Relaxed crystal structures

CsCd5Tl4 (P-3m1), relaxed in r2SCAN:
{"group": "P-3m1", "cell": {"a": 5.632, "c": 11.496}, "sites": [["Cs", "1a", 0, 0, 0], ["Cd", "3f", 0.5, 0, 0.5], ["Tl", "2c", 0, 0, 0.3391], ["Tl", "2d", "1/3", "2/3", 0.2258], ["Cd", "2d", "1/3", "2/3", 0.7545]]}

CsCd5Tl4 (P6mm), relaxed in r2SCAN:
{"group": "P6mm", "cell": {"a": 5.65, "c": 11.478}, "sites": [["Cs", "1a", 0, 0, 0], ["Cd", "3c", 0.5, 0, 0.5044], ["Tl", "1a", 0, 0, 0.3473], ["Tl", "1a", 0, 0, 0.6718], ["Tl", "2b", "1/3", "2/3", 0.239], ["Cd", "2b", "1/3", "2/3", 0.7618]]}

CsCd5Tl4 (P6mm), relaxed in LDA:
{"group": "P6mm", "cell": {"a": 5.481, "c": 10.971}, "sites": [["Cs", "1a", 0, 0, 0], ["Cd", "3c", 0.5, 0, 0.5028], ["Tl", "1a", 0, 0, 0.3439], ["Tl", "1a", 0, 0, 0.674], ["Tl", "2b", "1/3", "2/3", 0.2311], ["Cd", "2b", "1/3", "2/3", 0.7628]]}
